Relaxed structures: amorphous SiO2/HfO2 with an oxide layer of 75% Ce and 25% Nd

Each slab has the added oxide between SiO2 below and HfO2 above. Learned potentials melted, quenched and relaxed it. DFT then relaxed only its middle, for up to 12 steps.

A slab (Ce6Hf24Nd2O111Si24), relaxed in r2SCAN:
167
Lattice="10.5 0 0 0 10.5 0 0 0 30" pbc="T T F"
O 1.498 8.148 5.393
O 4.139 8.991 5.523
O 9.318 9.075 5.495
O 3.448 6.298 5.813
O 6.758 9.815 5.763
Si 2.994 7.885 5.996
Si 0.307 8.926 6.184
O 0.81 10.486 6.288
Si 5.265 9.789 6.449
Si 8.231 9.89 6.421
O 5.073 0.924 6.624
O 8.931 0.849 6.813
O 4.364 3.748 6.854
O 0.397 2.699 7.066
Si 3.603 5.219 7.074
Si 0.012 1.104 7.176
Si 4.455 2.186 7.461
O 2.082 4.79 7.505
O 2.825 8.132 7.604
O 10.45 8.149 7.603
O 2.952 1.601 7.659
O 5.263 8.869 7.827
O 8.076 9.159 7.854
Si 1.056 3.74 8.174
O 4.382 6.175 8.182
O 8.307 6.559 8.274
Si 9.045 8.014 8.432
Si 4.171 7.804 8.463
O 0.596 0.721 8.674
O 5.297 2.321 8.86
Si 2.056 1.378 8.992
O 6.665 4.502 8.975
O 10.365 4.466 8.981
O 1.778 2.932 9.401
Si 7.607 5.74 9.49
O 3.012 0.483 9.931
Si 5.887 3.442 9.934
O 3.955 8.093 10.028
O 8.976 8.423 9.995
O 6.553 6.602 10.395
Si 10.136 4.558 10.584
O 8.707 5.304 10.598
O 6.774 10.076 10.653
O 4.959 4.502 10.803
O 6.399 2.403 11.033
Si 8.176 9.429 11.003
Ce 4.889 0.765 11.076
O 9.936 3.129 11.373
O 0.82 5.308 11.397
Si 5.715 5.746 11.515
Si 3.721 7.954 11.63
O 9.375 10.424 11.555
O 3.335 2.022 11.978
O 2.241 7.49 12.007
O 10.203 7.479 12.056
O 4.683 6.763 12.175
O 7.821 8.522 12.408
O 4.245 9.276 12.406
Si 0.991 6.555 12.458
O 6.766 5.207 12.651
O 1.246 0.491 12.811
Si 10.164 0.134 12.948
Si 10.068 3.046 12.983
Si 2.222 1.814 13.057
Si 9.188 7.99 13.155
O 1.143 2.99 13.429
O 5.395 1.035 13.552
O 9.523 1.544 13.578
O 9.226 4.049 13.866
O 9.858 9.309 13.867
O 0.888 6.259 14.018
Si 7.267 5.824 14.053
O 8.654 6.776 14.102
Ce 5.894 9.045 14.143
O 2.987 1.745 14.531
O 6.158 6.917 14.475
Si 4.522 1.287 14.885
O 7.209 10.386 15.042
Nd 7.692 2.498 15.105
O 7.328 4.874 15.354
O 4.415 10.337 15.675
O 1.084 0.083 15.83
Nd 10.003 5.583 15.862
O 3.642 7.222 15.912
O 5.369 2.171 15.971
Ce 0.989 2.219 16.087
O 1.538 4.418 16.194
Ce 2.436 9.052 16.22
O 6.03 8.556 16.364
O 9.477 3.203 16.521
Ce 6.23 6.496 16.874
O 4.719 4.818 17.024
Hf 2.878 5.727 16.986
O 1.344 7.254 17.024
O 7.876 1.367 17.131
O 8.348 6.914 17.1
Hf 6.487 10.4 17.059
O 2.549 2.035 17.425
Ce 4.747 2.911 18.224
O 0.007 1.303 18.518
Hf 8.768 2.559 18.53
O 7.322 9.299 18.527
O 2.682 9.389 18.494
O 6.988 3.72 18.625
O 5.717 0.786 18.724
O 2.871 4.123 18.724
O 10.281 6.44 18.786
O 10.433 3.757 18.891
O 3.215 6.644 18.867
O 10.198 8.981 18.877
Hf 8.564 7.626 19.016
O 6.567 6.582 19.066
Hf 1.384 7.747 19.158
Hf 1.601 2.474 19.28
O 3.576 1.75 19.754
O 8.388 1.107 20.022
Hf 6.801 10.272 20.23
Hf 10.16 10.481 20.195
Hf 6.929 4.995 20.264
Hf 3.111 5.242 20.347
Hf 3.172 10.332 20.259
Hf 10.248 5.146 20.35
O 1.379 1.004 20.624
O 4.99 4.298 20.595
O 8.541 6.307 20.578
O 8.563 3.787 20.748
O 1.43 6.384 20.69
O 1.538 9.051 20.787
O 8.447 9.09 20.791
O 4.974 9.423 20.753
O 1.564 3.858 20.851
O 3.256 5.052 22.438
O 6.737 5.055 22.439
O 10.256 5.056 22.434
O 3.239 10.299 22.434
O 6.759 10.301 22.439
O 10.254 10.307 22.44
O 3.248 2.523 22.621
O 6.744 2.529 22.627
O 10.25 2.533 22.637
O 3.252 7.775 22.629
O 6.756 7.779 22.637
O 10.254 7.779 22.627
Hf 1.502 3.646 22.918
Hf 4.994 3.648 22.922
Hf 8.497 3.644 22.92
Hf 1.503 8.896 22.92
Hf 5.002 8.89 22.918
Hf 8.506 8.898 22.926
Hf 3.246 1.059 24.015
Hf 6.747 1.062 24.017
Hf 10.25 1.06 24.023
Hf 3.251 6.308 24.021
Hf 6.751 6.308 24.023
Hf 10.254 6.312 24.017
O 1.504 2.211 24.446
O 4.994 2.209 24.446
O 8.492 2.209 24.445
O 1.504 5.019 24.389
O 4.997 5.016 24.4
O 8.499 5.019 24.386
O 1.501 7.461 24.447
O 5.001 7.458 24.449
O 8.506 7.458 24.449
O 1.498 10.268 24.395
O 4.997 10.268 24.382
O 8.504 10.27 24.397

A slab (Ce6Hf24Nd2O111Si24), relaxed in r2SCAN:
167
Lattice="10.5 0 0 0 10.5 0 0 0 30" pbc="T T F"
O 9.98 6.447 5.387
O 8.835 9.25 5.407
O 1.002 4.284 5.733
O 8.344 1.584 5.814
Si 9.176 7.733 6.025
O 8.813 4.104 6.128
O 4.013 0.08 6.188
O 3.7 4.014 6.15
Si 10.143 5.045 6.227
O 7.734 7.048 6.217
O 5.351 8.254 6.181
Si 8.335 0.041 6.336
O 2.123 1.965 6.253
O 6.27 3.27 6.399
Si 7.845 2.907 6.649
Si 2.203 3.553 6.559
O 1.362 9.98 6.612
O 6.756 10.362 6.676
Si 2.582 0.539 6.841
O 5.545 5.747 6.769
Si 5.262 9.753 6.804
Si 6.294 7.138 6.898
Si 5.084 4.227 6.967
O 10.095 8.07 7.322
O 9.394 0.018 7.591
Si 0.196 9.522 7.677
O 10.331 5.324 7.829
O 1.98 3.914 8.147
O 7.871 2.614 8.264
O 2.798 0.661 8.44
O 6.611 7.559 8.446
O 4.989 9.603 8.392
O 4.756 4.007 8.536
Si 0.583 4.335 8.876
O 10.26 2.956 9.049
O 0.914 9.46 9.126
O 3.029 8.292 9.264
Si 6.242 8.898 9.353
Si 2.551 9.854 9.417
Si 8.767 2.626 9.613
O 7.804 9.238 9.707
Si 4.65 4.824 9.926
O 6.09 5.576 10.121
O 3.426 5.881 10.068
O 0.676 4.925 10.348
O 8.342 4.016 10.384
Ce 9.532 7.984 10.352
Si 2.694 7.263 10.522
O 8.603 1.412 10.614
O 1.093 7.383 10.796
O 5.515 9.001 10.8
O 3.097 10.29 10.873
Si 7.376 5.148 11.009
O 4.567 3.712 11.084
O 8.396 6.385 11.211
Si 4.185 9.337 11.689
O 3.45 7.894 11.845
O 9.402 9.024 12.221
Ce 0.045 4.265 12.381
O 6.771 4.487 12.372
Si 5.39 3.632 12.476
O 5.727 2.035 12.688
O 1.625 3.021 12.694
Nd 8.318 0.879 12.819
O 4.642 10.133 13.014
O 9.438 2.708 13.054
O 4.475 4.165 13.66
Si 9.536 8.426 13.747
Si 5.096 0.989 13.826
O 1.693 5.385 13.802
O 8.38 7.295 13.948
O 0.471 7.728 14.073
Hf 2.705 3.556 14.269
O 3.812 1.628 14.625
O 9.399 9.806 14.591
O 6.47 0.726 14.656
O 9.319 4.932 14.707
Si 1.64 6.748 14.679
O 3.034 7.54 14.862
Si 8.313 6.214 15.192
O 6.934 5.558 15.609
O 0.813 3.373 15.693
Si 9.691 3.722 15.813
O 8.651 2.478 15.896
O 3.17 4.346 16.038
O 1.347 6.458 16.294
O 8.975 7.103 16.408
Hf 7.135 1.307 16.659
O 5.526 2.599 16.782
O 5.124 7.563 16.843
O 2.109 9.542 16.819
Ce 10.273 9.628 16.758
Nd 5.222 4.964 16.944
Hf 3.09 7.81 16.851
O 5.35 0.024 17.144
Ce 3.757 1.369 17.13
O 9.757 4.619 17.183
O 7.975 9.945 17.16
Hf 1.608 4.552 17.415
O 0.182 0.756 17.893
O 3.215 6.074 18.052
Ce 6.317 8.717 18.125
O 3.15 3.25 18.252
Hf 9.399 6.321 18.255
O 10.335 8.173 18.41
O 7.452 1.756 18.582
O 7.35 6.565 18.628
O 0.615 3.172 18.85
O 0.758 5.766 18.958
O 3.878 8.489 18.951
O 3.815 1.065 19.379
O 5.069 4.749 19.583
Hf 0.311 1.305 19.811
O 9.029 4.938 19.955
Hf 3.632 6.452 20.002
O 6 9.996 19.998
Hf 3.824 3.088 20.166
O 1.647 10.241 20.238
O 9.359 10.292 20.172
Hf 7.384 0.994 20.309
Hf 0.134 8.704 20.338
Hf 0.525 4.345 20.394
Hf 3.663 9.824 20.351
O 2.553 4.84 20.525
Ce 7.061 5.444 20.468
O 9.21 2.244 20.823
O 5.714 2.273 20.844
O 5.476 7.085 20.798
O 9.197 7.452 20.841
O 2.154 7.693 20.814
O 1.913 2.402 20.85
O 0.346 3.703 22.439
O 3.845 3.702 22.443
O 7.349 3.706 22.445
O 0.351 8.952 22.452
O 3.86 8.956 22.45
O 7.356 8.957 22.455
O 0.351 1.179 22.634
O 3.851 1.18 22.64
O 7.352 1.183 22.646
O 0.351 6.432 22.638
O 3.851 6.432 22.637
O 7.351 6.433 22.645
Hf 2.1 2.297 22.924
Hf 5.6 2.298 22.931
Hf 9.102 2.298 22.927
Hf 2.102 7.548 22.932
Hf 5.603 7.549 22.937
Hf 9.103 7.551 22.938
Hf 0.349 4.961 24.022
Hf 3.848 4.962 24.024
Hf 7.35 4.963 24.029
Hf 0.353 10.216 24.03
Hf 3.853 10.214 24.032
Hf 7.353 10.215 24.036
O 2.098 3.672 24.393
O 5.598 3.672 24.398
O 9.1 3.674 24.396
O 2.105 8.923 24.401
O 5.603 8.925 24.406
O 9.103 8.924 24.409
O 2.099 0.865 24.455
O 5.599 0.865 24.46
O 9.106 0.866 24.457
O 2.1 6.112 24.453
O 5.597 6.112 24.46
O 9.102 6.113 24.457

A slab (Ce6Hf24Nd2O111Si24), relaxed in r2SCAN:
167
Lattice="10.5 0 0 0 10.5 0 0 0 29" pbc="T T F"
O 6.786 10.088 5.044
O 9.535 0.22 5.249
O 4.285 0.281 5.237
O 1.712 0.873 5.172
O 4.627 8.132 5.303
O 7.779 2.079 5.603
O 3.583 2.873 5.596
O 4.343 5.45 5.551
O 2.183 6.984 5.619
Si 5.308 9.598 5.655
Si 8.001 0.454 5.782
Si 3.167 1.306 5.805
O 9.868 6.897 5.928
Si 0.483 0.132 5.984
Si 3.774 6.914 6.015
O 8.024 4.979 6.195
O 0.832 9.074 6.257
Si 4.42 4.039 6.379
Si 0.841 7.464 6.407
Si 7.532 3.424 6.527
O 5.934 3.531 6.585
Si 8.569 6.41 6.818
O 7.524 7.674 7.059
O 5.565 9.463 7.252
O 7.997 10.326 7.311
O 0.487 0.898 7.431
O 3.092 1.121 7.41
O 3.866 6.94 7.659
Si 7.041 9.083 7.813
O 8.294 2.97 7.878
O 3.903 4.361 7.893
O 1.005 6.893 7.93
O 9.058 6.115 8.328
Si 1.804 0.98 8.375
Si 3.947 5.738 8.766
Si 10.446 6.469 9.08
O 1.711 10.034 9.186
O 6.534 1.575 9.262
Si 7.931 2.466 9.379
O 7.034 9.333 9.406
O 1.921 2.079 9.548
O 5.263 5.863 9.694
O 0.332 5.086 9.806
O 2.713 5.746 9.779
Si 6.312 0.174 10.059
O 8.947 1.368 10.084
O 0.304 7.801 10.063
O 7.883 3.793 10.31
O 4.806 10.173 10.308
Si 1.555 8.946 10.36
O 3.046 8.32 10.616
Si 1.592 5.227 10.814
Si 2.586 2.311 11.027
O 4.202 2.389 11.139
O 8.939 6.261 11.223
Si 5.287 6.094 11.312
Si 4.356 8.955 11.31
O 6.976 0.469 11.546
Si 8.65 0.553 11.486
O 1.967 3.781 11.457
Si 8.079 4.932 11.479
O 5.472 7.743 11.502
O 9.065 9.541 11.674
O 1.049 9.323 11.826
O 6.588 5.387 11.917
O 3.988 5.639 12.115
O 1.201 6.129 12.105
O 2.25 1.277 12.211
Hf 9.962 7.792 12.219
O 9.268 1.513 12.665
O 8.702 4.131 12.763
O 4.396 9.587 12.794
Ce 4.607 1.527 13.116
Si 8.509 2.728 13.5
Ce 2.674 4.86 13.643
O 8.267 7.732 13.637
Nd 1.076 0.006 13.87
O 7.045 2.213 13.893
O 4.052 3.331 13.93
Ce 6.302 8.386 13.923
O 0.341 8.154 13.959
O 1.111 3.44 14.274
O 5.276 6.692 14.449
O 3.092 0.742 14.772
O 5.781 0.262 14.925
O 9.201 2.784 15.005
O 9.219 10.44 15.029
Si 0.203 3.218 15.563
Nd 9.561 8.204 15.748
O 2.678 5.612 15.82
Ce 7.696 0.93 15.858
O 4.256 8.542 15.964
O 7.251 8.838 16.003
Hf 4.205 10.413 16.133
Hf 4.407 6.501 16.223
O 1.146 9.293 16.279
O 0.704 1.964 16.476
O 0.06 4.549 16.491
O 5.522 4.892 16.632
O 5.55 0.127 17.744
O 8.414 0.008 17.84
O 3.004 0.122 17.92
Ce 1.494 5.321 17.877
O 8.108 6.802 17.926
O 2.951 7.108 17.943
O 7.851 3.619 17.97
O 5.473 7.069 18.018
O 2.613 3.368 18.118
Hf 6.699 5.239 18.12
Hf 1.701 8.826 18.062
Ce 6.801 8.846 18.125
O 0.231 7.445 18.245
Hf 1.518 1.595 18.268
O 0.614 10.263 18.982
O 10.364 2.13 19.215
O 10.364 5.082 19.388
O 5.23 5.068 19.529
Hf 4.313 0.207 19.594
Hf 9.274 0.251 19.601
O 5.175 1.972 19.628
Hf 8.962 3.513 19.574
Hf 9.284 6.832 19.558
Hf 4.123 7.087 19.636
Hf 3.959 3.507 19.672
O 5.32 8.895 19.826
O 2.745 5.382 20.043
O 2.764 8.714 20.015
O 8.396 8.787 19.955
O 2.666 1.688 20.086
O 7.907 5.33 20.093
O 8.023 1.76 20.153
O 3.916 0.039 21.729
O 9.166 0.036 21.727
O 3.916 3.542 21.73
O 9.167 3.538 21.726
O 3.917 7.04 21.729
O 9.166 7.037 21.727
O 1.388 0.04 21.924
O 6.637 0.038 21.922
O 1.388 3.538 21.925
O 6.639 3.537 21.924
O 1.389 7.039 21.924
O 6.637 7.037 21.922
Hf 2.501 1.789 22.213
Hf 7.751 1.788 22.209
Hf 2.501 5.291 22.213
Hf 7.752 5.287 22.209
Hf 2.502 8.79 22.212
Hf 7.751 8.788 22.209
Hf 5.165 0.037 23.314
Hf 10.415 0.036 23.313
Hf 5.166 3.538 23.314
Hf 10.414 3.537 23.313
Hf 5.165 7.037 23.313
Hf 10.413 7.037 23.312
O 1.059 1.787 23.737
O 3.867 1.791 23.687
O 6.309 1.787 23.735
O 9.116 1.79 23.684
O 1.058 5.288 23.735
O 3.867 5.294 23.689
O 6.309 5.287 23.735
O 9.117 5.289 23.685
O 1.059 8.788 23.736
O 3.868 8.79 23.688
O 6.31 8.787 23.733
O 9.117 8.788 23.684

A slab (Ce6Hf24Nd2O111Si24), relaxed in r2SCAN:
167
Lattice="10.5 0 0 0 10.5 0 0 0 29" pbc="T T F"
O 10.209 9.089 5.137
O 7.659 10.104 5.127
O 9.969 1.146 5.224
O 5.818 1.536 5.242
O 5.078 9.391 5.202
O 4.571 6.675 5.318
O 2.568 8.235 5.337
O 1.618 2.688 5.487
Si 6.171 0 5.703
O 4.926 4.071 5.689
O 2.42 5.132 5.728
Si 9.177 10.267 5.657
Si 4.148 8.184 5.791
O 7.561 3.459 5.876
Si 1.2 8.951 5.851
O 1.77 10.483 5.863
Si 0.911 1.338 5.993
Si 6.017 2.934 6.081
Si 4.015 5.354 6.106
Si 1.333 4.062 6.322
O 10.188 4.301 6.329
Si 8.727 3.839 6.966
O 0.701 8.116 7.155
O 6.209 0.022 7.333
O 9.097 10.41 7.297
O 4.386 8.223 7.414
O 0.667 1.459 7.593
O 5.759 2.565 7.652
O 4.184 5.686 7.715
O 1.819 3.884 7.843
O 8.077 5.046 7.827
O 8.884 2.545 7.939
Si 9.695 1.157 8.183
Si 5.887 1.155 8.443
Si 4.749 7.035 8.474
O 6.361 6.863 8.684
Si 0.97 7.788 8.69
O 1.162 6.197 8.827
O 2.2 8.901 9.009
O 4.517 0.221 9.06
Si 1.761 4.73 9.222
Si 7.329 5.628 9.151
Si 3.64 9.386 9.632
O 9.714 0.778 9.723
O 6.856 1.435 9.686
O 10.306 8.224 9.73
O 4.298 7.84 9.833
O 6.277 4.707 10.013
O 3.046 5.045 10.127
O 0.829 3.75 10.166
O 8.532 5.906 10.202
O 2.67 1.895 10.854
O 3.41 9.886 11.174
Si 9.666 0.69 11.318
Si 6.786 1.642 11.301
Si 1.419 2.819 11.36
Si 10.408 8.267 11.371
Si 6.209 4.58 11.647
Si 3.673 0.903 11.693
O 5.291 1.183 11.697
Si 8.646 6.064 11.834
O 1.23 7.487 11.836
O 10.337 9.834 11.828
O 8.128 0.874 11.857
O 0.087 1.928 11.914
O 6.969 3.141 11.894
O 9.076 7.61 12.04
Ce 2.916 6.082 12.07
O 4.79 4.745 12.343
O 7.106 5.772 12.367
O 9.615 5.065 12.609
O 1.836 3.66 12.652
O 3.262 0.993 13.243
O 3.865 7.633 13.216
Nd 9.949 3.373 13.957
O 3.075 5.399 14.187
Ce 3.488 9.469 14.491
Ce 3.403 3.093 14.563
O 5.588 8.832 14.714
Nd 5.282 6.403 14.77
O 5.556 3.612 14.865
O 1.356 9.706 15.01
O 1.182 3.826 15.24
O 9.097 9.593 15.44
O 6.866 0.845 15.579
O 3.797 0.806 15.763
O 8.592 3.525 15.847
O 0.2 7.52 15.939
Si 0.108 9.168 15.856
Hf 7.065 9.358 15.95
Ce 1.796 5.781 15.96
Hf 6.792 2.664 16.117
O 3.591 7.344 16.075
O 7.443 7.355 16.114
O 3.502 4.249 16.328
O 0.122 9.61 17.494
O 0.025 5.425 17.634
Ce 9.053 7.253 17.61
O 5.438 9.125 17.594
O 5.399 2.594 17.701
Ce 3.985 0.561 17.879
O 10.445 2.156 17.923
O 5.181 5.78 17.904
O 2.747 9.174 17.941
O 7.956 9.448 17.897
O 7.901 2.142 17.96
O 7.888 5.426 17.979
O 2.731 2.38 18.061
O 2.617 5.84 18.087
Hf 9.256 3.859 18.165
Hf 3.999 7.528 18.169
Hf 3.961 4.09 18.318
Hf 9.288 0.526 18.352
O 0.185 7.519 19.309
Hf 1.392 9.214 19.436
O 5.51 0.52 19.513
Hf 1.34 2.222 19.492
Hf 6.57 2.299 19.528
Hf 1.199 5.752 19.521
Hf 6.552 5.775 19.474
Hf 6.6 9.232 19.453
O 0.148 3.979 19.697
O 5.4 7.575 19.683
O 0.17 0.395 19.76
O 5.428 4.015 19.793
O 7.905 7.475 19.797
O 2.669 0.484 19.892
O 8.003 3.874 19.918
O 2.692 7.529 19.938
O 7.996 0.495 19.96
O 2.669 4.048 19.955
O 1.548 2.238 21.586
O 6.798 2.24 21.59
O 1.553 5.741 21.589
O 6.801 5.739 21.59
O 1.551 9.243 21.589
O 6.801 9.242 21.591
O 4.076 2.24 21.788
O 9.327 2.239 21.786
O 4.08 5.738 21.787
O 9.329 5.739 21.784
O 4.079 9.24 21.787
O 9.328 9.24 21.793
Hf 2.966 0.489 22.072
Hf 8.216 0.489 22.076
Hf 2.966 3.989 22.073
Hf 8.215 3.989 22.073
Hf 2.968 7.489 22.073
Hf 8.217 7.489 22.075
Hf 0.303 2.238 23.174
Hf 5.551 2.239 23.177
Hf 0.302 5.738 23.174
Hf 5.553 5.738 23.176
Hf 0.305 9.238 23.177
Hf 5.553 9.24 23.176
O 1.601 0.49 23.546
O 6.849 0.491 23.548
O 1.598 3.989 23.544
O 6.849 3.988 23.547
O 1.6 7.491 23.545
O 6.85 7.488 23.547
O 4.408 0.49 23.599
O 9.659 0.491 23.601
O 4.407 3.99 23.602
O 9.657 3.989 23.597
O 4.409 7.49 23.598
O 9.659 7.487 23.601

A slab (Ce6Hf24Nd2O111Si24), relaxed in r2SCAN:
167
Lattice="10.5 0 0 0 10.5 0 0 0 30" pbc="T T F"
O 7.376 3.233 5.292
O 6.539 0.26 5.7
Si 7.037 1.801 6.077
O 9.09 5.178 6.192
O 6.461 5.6 6.246
Si 7.638 4.477 6.333
O 8.537 1.467 6.605
O 4.227 7.091 6.706
O 10.352 9.984 6.661
O 5.668 2.308 6.817
O 6.605 8.215 6.764
O 0.634 2.072 6.885
O 10.481 7.232 6.92
Si 6.073 9.755 6.916
Si 5.798 6.813 7.075
O 4.453 9.65 7.053
Si 9.944 0.983 7.191
O 2.06 8.692 7.187
O 3.15 3.108 7.282
O 0.946 4.693 7.294
Si 10.15 5.696 7.317
Si 0.469 8.68 7.437
Si 3.575 8.362 7.523
Si 1.544 3.213 7.623
O 7.687 3.846 7.831
Si 4.573 2.698 7.943
O 6.627 10.364 8.332
O 5.784 6.479 8.682
O 9.738 0.863 8.792
O 9.519 5.755 8.811
O 4.537 1.378 8.899
O 5.279 3.87 8.857
O 0.088 8.867 9.019
O 3.736 7.984 9.112
O 1.504 2.949 9.211
Si 6.876 3.673 9.215
Si 5.978 0.838 9.464
O 6.975 2.127 9.704
Si 10.439 10.291 9.782
Si 4.967 7.216 9.87
O 1.469 0.337 10.03
O 7.477 4.766 10.268
Si 9.021 5.406 10.296
Si 1.542 1.924 10.481
O 6.054 8.199 10.562
O 5.75 0.207 10.923
O 9.39 10.053 10.987
O 9.93 4.377 11.089
O 4.373 6.367 11.108
O 9.118 6.759 11.204
O 0.188 1.918 11.371
O 2.796 2.295 11.427
Si 5.906 9.307 11.729
O 1.298 6.958 12.043
Si 10.225 7.022 12.381
Si 8.9 9.685 12.46
O 7.312 9.383 12.566
O 7.52 3.044 12.741
O 4.675 9.016 12.738
Ce 9.821 3.107 12.796
Si 2.856 2.95 12.945
O 3.793 4.313 12.894
Ce 3.287 6.881 12.893
O 9.77 8.444 12.994
Ce 6.02 4.277 13.164
O 1.368 3.509 13.294
O 9.202 0.404 13.505
O 9.971 5.969 13.628
O 3.553 1.872 13.936
O 5.17 6.256 14.154
O 2.615 8.274 14.534
O 7.755 5.045 14.576
Nd 4.197 10.314 14.792
Si 9.007 6.017 14.927
Si 9.975 0.473 14.95
O 10.418 2.038 14.959
O 0.581 9.808 15.035
O 5.694 3.696 15.25
Si 5.152 6.701 15.735
O 8.639 7.391 15.656
O 5.4 8.296 15.68
Si 1.638 8.781 15.778
O 2.256 3.951 16.005
O 9.635 5.056 16.116
O 8.985 0.187 16.197
O 6.032 0.265 16.258
O 3.796 6.137 16.414
Hf 0.452 3.415 16.478
Hf 4.115 3.701 16.541
Hf 7.471 4.044 16.509
O 2.613 9.902 16.512
Ce 7.318 9.03 16.592
O 1.082 7.575 16.7
O 6.306 6.062 16.768
O 3.822 1.835 17.156
O 8.866 2.715 17.168
O 0.863 1.802 17.506
O 6.16 3.037 17.586
Hf 9.531 0.815 18.142
Hf 5.717 1.148 18.082
Nd 9.558 6.532 18.114
O 8.848 8.826 18.181
Hf 2.438 0.629 18.254
O 0.715 4.561 18.291
O 4.108 4.509 18.413
O 7.787 4.911 18.359
Ce 2.517 6.349 18.372
O 6.16 8.384 18.497
O 0.658 10.167 18.588
O 7.564 0.498 18.71
O 4.28 10.447 18.759
O 2.61 8.386 18.851
Hf 6.193 6.259 18.952
O 0.631 7.014 19.627
O 9.735 2.127 19.737
O 2.477 2.251 19.688
O 4.419 6.882 19.701
O 5.64 2.174 19.944
Ce 7.758 3.277 19.948
O 7.797 7.021 19.851
Hf 4.285 8.882 20.041
Hf 7.716 9.021 19.981
Hf 0.741 3.54 20.065
Hf 4.101 3.451 20.148
Hf 0.853 8.894 20.123
O 5.979 4.764 20.49
O 9.516 4.576 20.582
O 2.431 4.727 20.587
O 9.514 9.792 20.598
O 5.997 9.814 20.68
O 2.526 9.96 20.659
O 0.742 3.507 22.248
O 4.236 3.507 22.247
O 7.739 3.512 22.242
O 0.736 8.758 22.245
O 4.245 8.759 22.243
O 7.735 8.76 22.245
O 0.738 0.783 22.445
O 4.241 0.783 22.439
O 7.739 0.788 22.43
O 0.741 6.032 22.44
O 4.239 6.035 22.436
O 7.738 6.035 22.438
Hf 2.49 4.918 22.733
Hf 5.988 4.919 22.728
Hf 9.489 4.921 22.728
Hf 2.488 10.17 22.728
Hf 5.991 10.167 22.727
Hf 9.486 10.17 22.729
Hf 0.739 2.256 23.832
Hf 4.241 2.252 23.83
Hf 7.739 2.254 23.824
Hf 0.739 7.504 23.828
Hf 4.24 7.504 23.828
Hf 7.738 7.504 23.829
O 2.488 3.546 24.206
O 5.987 3.545 24.198
O 9.487 3.548 24.199
O 2.489 8.797 24.197
O 5.988 8.796 24.203
O 9.484 8.797 24.2
O 2.49 1.105 24.256
O 5.993 1.103 24.253
O 9.484 1.106 24.255
O 2.491 6.356 24.256
O 5.987 6.354 24.255
O 9.489 6.356 24.254
